Relaxed structures: Fm-3m Al(111) on Fddd TiSi2(001)

3 cells of Al(111) on 1 of TiSi2(001), with [11-2] along [110]; the film is strained by −1.9% and −2.5% in the plane and +1.9% along its normal. The learned potential PET-MAD placed the film on the substrate, for up to three pairs of terminations. DFT then relaxed up to 6 Å on each side of the interface, with the rest of the substrate held and the rest of the film rigid, and the same atoms of each slab alone.

The interface (Al18Si12Ti6), relaxed in r2SCAN+rVV10:
36
Lattice="4.7565 0 0 2.3574 4.1312 0 0 0 38.4" pbc="T T F"
Si 2.381 1.488 6.999
Si 4.732 2.642 7.001
Ti 7.11 4.13 6.977
Si 4.777 1.376 9.108
Si 2.334 2.752 9.107
Ti 4.735 4.131 9.08
Si 1.158 0.661 11.213
Ti 3.556 2.065 11.215
Si 5.951 3.47 11.213
Si 3.536 0.663 13.338
Ti 1.18 2.065 13.322
Si 3.585 3.467 13.337
Si 2.4 1.4 15.459
Si 4.717 2.728 15.456
Ti 2.365 4.129 15.478
Si 4.72 1.415 17.622
Si 2.331 2.704 17.625
Ti 4.716 4.128 17.558
Al 1.529 1.359 19.805
Al 3.897 2.749 19.807
Al 6.268 4.121 19.828
Al 3.121 1.372 22.166
Al 5.487 2.755 22.172
Al 3.111 4.127 22.16
Al 2.309 0.02 24.527
Al 4.68 1.397 24.527
Al 2.295 2.774 24.527
Al 3.894 0.02 26.868
Al 1.509 1.397 26.868
Al 3.88 2.774 26.868
Al 0.73 0.012 29.204
Al 3.101 1.389 29.204
Al 5.473 2.766 29.204
Al 2.317 0.006 31.562
Al 4.689 1.383 31.562
Al 2.304 2.76 31.562

The strained slab of Fm-3m Al(111) alone (Al18), relaxed in r2SCAN+rVV10:
18
Lattice="4.7565 0 0 2.3574 4.1312 0 0 0 25.6" pbc="T T F"
Al 1.521 1.371 6.935
Al 3.893 2.748 6.934
Al 6.265 4.125 6.935
Al 3.119 1.367 9.289
Al 5.491 2.744 9.29
Al 3.105 4.122 9.289
Al 4.703 1.365 11.631
Al 2.318 2.742 11.631
Al 4.689 4.119 11.631
Al 1.532 1.365 13.971
Al 3.904 2.742 13.971
Al 6.275 4.119 13.971
Al 3.125 1.357 16.307
Al 5.496 2.734 16.307
Al 3.111 4.111 16.307
Al 4.712 1.351 18.666
Al 2.327 2.728 18.666
Al 4.698 4.105 18.666
